Relaxed crystal structures

MnF3 (Cmcm), relaxed in r2SCAN+U:
{"group": "Cmcm", "cell": {"a": 3.787, "b": 11.901, "c": 4.249}, "sites": [["Mn", "4c", 0, 0.1049, 0.25], ["F", "4c", 0, 0.9424, 0.25], ["F", "4c", 0, 0.5943, 0.25], ["F", "4c", 0, 0.251, 0.25]]}

MnF3 (P6/mmm), relaxed in r2SCAN+U:
{"group": "P6/mmm", "cell": {"a": 7.462, "c": 3.832}, "sites": [["Mn", "3f", 0.5, 0, 0], ["F", "3g", 0.5, 0, 0.5], ["F", "6l", 0.2131, 0.4262, 0]]}

MnF3 (C2/m), relaxed in r2SCAN+U:
{"group": "C2/m", "cell": {"a": 14.758, "b": 3.873, "c": 5.527, "beta": 105.71}, "sites": [["Mn", "2a", 0, 0, 0], ["Mn", "4i", 0.1901, 0, 0.646], ["F", "2b", 0, 0.5, 0], ["F", "4i", 0.2914, 0, 0.4116], ["F", "4i", 0.2906, 0, 0.8998], ["F", "4i", 0.0927, 0, 0.8345], ["F", "4i", 0.094, 0, 0.3527]]}

MnF3 (C2/m), relaxed in r2SCAN+U:
{"group": "C2/m", "cell": {"a": 8.468, "b": 4.262, "c": 5.413, "beta": 100.86}, "sites": [["Mn", "4i", 0.1589, 0, 0.2967], ["F", "2a", 0, 0, 0], ["F", "2c", 0, 0, 0.5], ["F", "4i", 0.3128, 0, 0.6118], ["F", "4i", 0.3196, 0, 0.1376]]}

MnF3 (Cmmm), relaxed in r2SCAN+U:
{"group": "Cmmm", "cell": {"a": 5.549, "b": 11.337, "c": 3.836}, "sites": [["Mn", "4i", 0, 0.1339, 0], ["F", "4e", 0.25, 0.25, 0], ["F", "4g", 0.2209, 0, 0], ["F", "4j", 0, 0.1355, 0.5]]}

MnF3 (Immm), relaxed in r2SCAN+U:
{"group": "Immm", "cell": {"a": 3.07, "b": 8.413, "c": 3.821}, "sites": [["Mn", "2a", 0, 0, 0], ["F", "2c", 0.5, 0.5, 0], ["F", "4h", 0, 0.3561, 0.5]]}

MnF3 (C2/m), relaxed in HSE06:
{"group": "C2/m", "cell": {"a": 9.67, "b": 3.802, "c": 3.101, "beta": 102.96}, "sites": [["Mn", "2a", 0, 0, 0], ["F", "2b", 0, 0.5, 0], ["F", "4i", 0.1303, 0, 0.6604]]}

MnF3 (R-3m), relaxed in r2SCAN+U:
{"group": "R-3m", "cell": {"a": 6.65, "c": 10.686}, "sites": [["Mn", "6c", 0, 0, 0.1761], ["F", "3a", 0, 0, 0], ["F", "6c", 0, 0, 0.3383], ["F", "9d", 0.5, 0, 0.5]]}

MnF3 (Fmmm), relaxed in r2SCAN+U:
{"group": "Fmmm", "cell": {"a": 12.704, "b": 4.116, "c": 18.619}, "sites": [["Mn", "16n", 0.1506, 0, 0.1022], ["F", "8g", 0.1556, 0, 0], ["F", "8i", 0, 0, 0.0926], ["F", "16n", 0.3112, 0, 0.0981], ["F", "16n", 0.1468, 0, 0.1939]]}

MnF3 (C2/m), relaxed in r2SCANh:
{"group": "C2/m", "cell": {"a": 8.436, "b": 4.249, "c": 5.39, "beta": 100.97}, "sites": [["Mn", "4i", 0.1587, 0, 0.2969], ["F", "2a", 0, 0, 0], ["F", "2c", 0, 0, 0.5], ["F", "4i", 0.3126, 0, 0.6115], ["F", "4i", 0.3188, 0, 0.1382]]}

MnF3 (C2/m), relaxed in PBE+U:
{"group": "C2/m", "cell": {"a": 8.74, "b": 4.455, "c": 5.536, "beta": 102.05}, "sites": [["Mn", "4i", 0.1567, 0, 0.3015], ["F", "2a", 0, 0, 0], ["F", "2c", 0, 0, 0.5], ["F", "4i", 0.3104, 0, 0.6092], ["F", "4i", 0.3112, 0, 0.1426]]}
